Relaxed structures: P63mc BeO(10-10) on R-3m RbHoS2(10-14)

6 cells of BeO(10-10) on 2 of RbHoS2(10-14), with [1-210] along [1-210]; the film is strained by +2.1% and −0.3% in the plane and −0.2% along its normal. The learned potential PET-MAD placed the film on the substrate, for up to three pairs of terminations. DFT then relaxed up to 6 Å on each side of the interface, with the rest of the substrate held and the rest of the film rigid, and the same atoms of each slab alone.

The interface (84 Be, 14 Ho, 84 O, 14 Rb and 28 S atoms), relaxed in r2SCAN+rVV10:
224
Lattice="8.0449 0 0 0 8.9111 0 0 0 50.4" pbc="T T F"
S 2.013 0.568 7.716
S 6.036 0.568 7.716
Rb 0.006 6.814 7.67
Rb 4.028 6.814 7.67
S 2.012 4.207 8.143
S 6.035 4.207 8.143
Ho 0 2.296 8.155
Ho 4.022 2.296 8.155
S 0.001 2.391 10.798
S 4.023 2.391 10.798
Ho 2.011 4.304 10.905
Ho 6.033 4.304 10.905
Rb 2.013 8.681 10.897
Rb 6.036 8.681 10.897
S 0 6.141 11.117
S 4.022 6.141 11.117
S 2.011 4.248 13.689
S 6.034 4.248 13.689
Rb 0 1.648 13.916
Rb 4.022 1.648 13.916
Ho 0 6.104 13.916
Ho 4.022 6.104 13.916
S 2.011 7.959 14.144
S 6.034 7.959 14.144
S 0 6.064 16.662
S 4.022 6.064 16.662
Rb 2.011 3.464 16.889
Rb 6.034 3.464 16.889
Ho 2.011 7.919 16.889
Ho 6.034 7.919 16.889
S 0 0.863 17.117
S 4.022 0.863 17.117
S 2.011 7.88 19.635
S 6.034 7.88 19.635
Ho 0 0.824 19.862
Ho 4.022 0.824 19.862
Rb 0 5.28 19.862
Rb 4.022 5.28 19.862
S 2.011 2.679 20.09
S 6.034 2.679 20.09
S 0 0.766 22.585
S 4.022 0.782 22.567
Ho 1.988 2.615 22.848
Ho 6.057 2.615 22.848
Rb 1.987 7.06 22.817
Rb 6.058 7.06 22.817
S 4.022 4.451 23.071
S 0 4.438 23.175
Rb 4.023 8.875 25.596
S 2.015 2.521 25.663
S 6.03 2.521 25.663
Rb 0 8.893 25.7
Ho 4.022 4.458 25.765
Ho 0 4.426 26.028
S 1.978 6.292 25.977
S 6.067 6.292 25.977
O 4.022 4.071 28.05
O 1.287 4.08 28.127
O 6.757 4.08 28.128
Be 1.401 6.951 28.076
Be 6.644 6.951 28.076
O 1.347 8.52 28.147
O 6.698 8.52 28.147
Be 1.37 2.509 28.153
Be 6.675 2.509 28.153
O 4.022 8.499 28.21
Be 4.022 2.534 28.333
Be 4.022 6.991 28.388
O 0 1.866 28.743
Be 0 0.142 28.801
Be 2.662 0.157 28.818
Be 5.382 0.157 28.818
O 2.687 1.88 28.831
O 5.357 1.88 28.831
Be 2.645 4.661 28.801
Be 5.4 4.661 28.801
O 0 6.32 28.767
Be 0 4.663 28.894
O 2.692 6.308 28.891
O 5.353 6.308 28.891
Be 0 2.425 30.39
Be 2.671 2.428 30.431
Be 5.373 2.428 30.431
O 0 4.095 30.433
O 2.683 4.092 30.396
O 5.362 4.092 30.396
Be 0 6.894 30.369
Be 2.665 6.888 30.445
Be 5.38 6.888 30.445
O 0 8.554 30.421
O 2.677 8.553 30.44
O 5.368 8.553 30.44
Be 1.336 0.182 31.173
Be 4.022 0.184 31.177
Be 6.709 0.182 31.173
O 1.333 1.873 31.164
O 4.022 1.876 31.174
O 6.711 1.873 31.164
Be 1.343 4.649 31.18
Be 4.022 4.65 31.168
Be 6.702 4.649 31.18
O 1.329 6.321 31.176
O 4.022 6.324 31.192
O 6.715 6.321 31.176
Be 1.341 2.426 32.728
Be 4.022 2.426 32.728
Be 6.704 2.426 32.728
O 1.341 4.096 32.728
O 4.022 4.096 32.728
O 6.704 4.096 32.728
Be 1.341 6.881 32.728
Be 4.022 6.881 32.728
Be 6.704 6.881 32.728
O 1.341 8.552 32.728
O 4.022 8.552 32.728
O 6.704 8.552 32.728
Be -0.001 0.198 33.503
Be 2.681 0.198 33.503
Be 5.363 0.198 33.503
O 0 1.869 33.502
O 2.682 1.869 33.502
O 5.363 1.869 33.502
Be -0.001 4.654 33.503
Be 2.681 4.654 33.503
Be 5.363 4.654 33.503
O 0 6.325 33.502
O 2.682 6.325 33.502
O 5.363 6.325 33.502
Be 0 2.426 35.051
Be 2.681 2.426 35.051
Be 5.363 2.426 35.051
O 0 4.096 35.051
O 2.681 4.096 35.051
O 5.363 4.096 35.051
Be 0 6.881 35.051
Be 2.681 6.881 35.051
Be 5.363 6.881 35.051
O 0 8.552 35.051
O 2.681 8.552 35.051
O 5.363 8.552 35.051
Be 1.34 0.198 35.825
Be 4.022 0.198 35.825
Be 6.704 0.198 35.825
O 1.341 1.869 35.825
O 4.022 1.869 35.825
O 6.704 1.869 35.825
Be 1.34 4.654 35.825
Be 4.022 4.654 35.825
Be 6.704 4.654 35.825
O 1.341 6.325 35.825
O 4.022 6.325 35.825
O 6.704 6.325 35.825
Be 1.341 2.426 37.374
Be 4.022 2.426 37.374
Be 6.704 2.426 37.374
O 1.341 4.096 37.374
O 4.022 4.096 37.374
O 6.704 4.096 37.374
Be 1.341 6.881 37.374
Be 4.022 6.881 37.374
Be 6.704 6.881 37.374
O 1.341 8.552 37.374
O 4.022 8.552 37.374
O 6.704 8.552 37.374
Be -0.001 0.198 38.148
Be 2.681 0.198 38.148
Be 5.363 0.198 38.148
O 0 1.869 38.148
O 2.682 1.869 38.148
O 5.363 1.869 38.148
Be -0.001 4.654 38.148
Be 2.681 4.654 38.148
Be 5.363 4.654 38.148
O 0 6.325 38.148
O 2.682 6.325 38.148
O 5.363 6.325 38.148
Be 2.68 2.411 39.704
Be 5.362 2.411 39.704
Be 8.044 2.411 39.704
O 0 4.095 39.7
O 2.681 4.095 39.7
O 5.363 4.095 39.7
Be 2.68 6.866 39.704
Be 5.362 6.866 39.704
Be 8.044 6.866 39.704
O 0 8.551 39.7
O 2.681 8.551 39.7
O 5.363 8.551 39.7
Be 1.34 0.212 40.423
Be 4.022 0.212 40.423
Be 6.704 0.212 40.423
Be 1.34 4.667 40.423
Be 4.022 4.667 40.423
Be 6.704 4.667 40.423
O 1.339 1.863 40.451
O 4.021 1.863 40.451
O 6.703 1.863 40.451
O 1.339 6.318 40.451
O 4.021 6.318 40.451
O 6.703 6.318 40.451
Be 1.339 2.405 42.107
Be 4.021 2.405 42.107
Be 6.703 2.405 42.107
O 1.339 4.093 42.051
O 4.021 4.093 42.051
O 6.702 4.093 42.051
Be 1.339 6.86 42.107
Be 4.021 6.86 42.107
Be 6.703 6.86 42.107
O 1.339 8.548 42.051
O 4.021 8.548 42.051
O 6.702 8.548 42.051
Be 2.679 0.343 42.513
Be 5.361 0.343 42.513
Be 8.043 0.343 42.513
Be 2.679 4.799 42.513
Be 5.361 4.799 42.513
Be 8.043 4.799 42.513
O 2.68 1.834 42.728
O 5.362 1.834 42.728
O 8.043 1.834 42.728
O 2.68 6.289 42.728
O 5.362 6.289 42.728
O 8.043 6.289 42.728

The strained slab of P63mc BeO(10-10) alone (84 Be and 84 O atoms), relaxed in r2SCAN+rVV10:
168
Lattice="8.0449 0 0 0 8.9111 0 0 0 28" pbc="T T F"
O 1.341 4.065 6.699
O 4.022 4.065 6.699
O 6.704 4.065 6.699
O 1.341 8.521 6.699
O 4.022 8.521 6.699
O 6.704 8.521 6.699
Be 1.341 2.577 6.906
Be 4.022 2.576 6.906
Be 6.704 2.576 6.906
Be 1.341 7.032 6.906
Be 4.022 7.032 6.906
Be 6.704 7.032 6.906
Be 0 0.182 7.314
Be 2.682 0.182 7.314
Be 5.363 0.182 7.314
Be 0 4.638 7.314
Be 2.682 4.638 7.314
Be 5.363 4.638 7.314
O 0 1.874 7.373
O 2.681 1.874 7.373
O 5.363 1.874 7.373
O 0 6.329 7.373
O 2.681 6.33 7.373
O 5.363 6.329 7.373
Be 0 2.441 9.006
Be 2.682 2.441 9.006
Be 5.364 2.441 9.006
O 0 4.094 8.983
O 2.681 4.094 8.983
O 5.363 4.094 8.983
Be 0 6.896 9.006
Be 2.682 6.896 9.006
Be 5.364 6.897 9.006
O 0 8.55 8.983
O 2.681 8.55 8.983
O 5.363 8.55 8.983
Be 1.341 0.183 9.728
Be 4.022 0.183 9.728
Be 6.705 0.183 9.728
O 1.341 1.872 9.733
O 4.023 1.871 9.734
O 6.704 1.871 9.734
Be 1.341 4.639 9.728
Be 4.022 4.638 9.728
Be 6.705 4.638 9.728
O 1.341 6.327 9.733
O 4.023 6.327 9.734
O 6.704 6.327 9.734
Be 1.341 2.427 11.29
Be 4.023 2.427 11.29
Be 6.705 2.427 11.29
O 1.341 4.098 11.29
O 4.023 4.098 11.29
O 6.705 4.098 11.29
Be 1.341 6.883 11.29
Be 4.023 6.883 11.29
Be 6.705 6.883 11.29
O 1.341 8.554 11.29
O 4.023 8.554 11.29
O 6.705 8.554 11.29
Be 0 0.2 12.064
Be 2.682 0.2 12.064
Be 5.364 0.2 12.064
O 0.001 1.871 12.064
O 2.682 1.871 12.064
O 5.364 1.871 12.064
Be 0 4.656 12.064
Be 2.682 4.656 12.064
Be 5.364 4.656 12.064
O 0.001 6.327 12.064
O 2.682 6.327 12.064
O 5.364 6.327 12.064
Be 0 2.427 13.613
Be 2.682 2.427 13.613
Be 5.364 2.427 13.613
O 0 4.098 13.613
O 2.682 4.098 13.613
O 5.364 4.098 13.613
Be 0 6.883 13.613
Be 2.682 6.883 13.613
Be 5.364 6.883 13.613
O 0 8.554 13.613
O 2.682 8.554 13.613
O 5.364 8.554 13.613
Be 1.341 0.2 14.387
Be 4.023 0.2 14.387
Be 6.704 0.2 14.387
O 1.341 1.871 14.387
O 4.023 1.871 14.387
O 6.705 1.871 14.387
Be 1.341 4.656 14.387
Be 4.023 4.656 14.387
Be 6.704 4.656 14.387
O 1.341 6.327 14.387
O 4.023 6.327 14.387
O 6.705 6.327 14.387
Be 1.341 2.427 15.935
Be 4.023 2.427 15.935
Be 6.705 2.427 15.935
O 1.341 4.098 15.936
O 4.023 4.098 15.936
O 6.705 4.098 15.936
Be 1.341 6.883 15.935
Be 4.023 6.883 15.935
Be 6.705 6.883 15.935
O 1.341 8.554 15.936
O 4.023 8.554 15.936
O 6.705 8.554 15.936
Be 0 0.2 16.71
Be 2.682 0.2 16.71
Be 5.364 0.2 16.71
O 0.001 1.871 16.71
O 2.682 1.871 16.71
O 5.364 1.871 16.71
Be 0 4.656 16.71
Be 2.682 4.656 16.71
Be 5.364 4.656 16.71
O 0.001 6.327 16.71
O 2.682 6.327 16.71
O 5.364 6.327 16.71
Be 0 2.413 18.266
Be 2.681 2.413 18.266
Be 5.363 2.413 18.266
O 0.001 4.097 18.262
O 2.682 4.097 18.262
O 5.364 4.097 18.262
Be 0 6.868 18.266
Be 2.681 6.868 18.266
Be 5.363 6.868 18.266
O 0.001 8.552 18.262
O 2.682 8.552 18.262
O 5.364 8.552 18.262
Be 1.341 0.213 18.985
Be 4.023 0.213 18.985
Be 6.704 0.213 18.985
O 1.34 1.865 19.012
O 4.022 1.865 19.012
O 6.703 1.865 19.012
Be 1.341 4.669 18.985
Be 4.023 4.669 18.985
Be 6.704 4.669 18.985
O 1.34 6.32 19.012
O 4.022 6.32 19.012
O 6.703 6.32 19.012
O 1.34 4.094 20.613
O 4.021 4.094 20.613
O 6.703 4.094 20.613
O 1.34 8.55 20.613
O 4.021 8.55 20.613
O 6.703 8.55 20.613
Be 1.34 2.406 20.668
Be 4.022 2.406 20.668
Be 6.703 2.406 20.668
Be 1.34 6.862 20.668
Be 4.022 6.862 20.668
Be 6.703 6.862 20.668
Be 2.68 0.345 21.075
Be 5.362 0.345 21.075
Be 8.043 0.345 21.075
Be 2.68 4.801 21.075
Be 5.362 4.801 21.075
Be 8.043 4.801 21.075
O 2.681 1.835 21.29
O 5.362 1.835 21.29
O 8.044 1.835 21.29
O 2.681 6.291 21.29
O 5.362 6.291 21.29
O 8.044 6.291 21.29
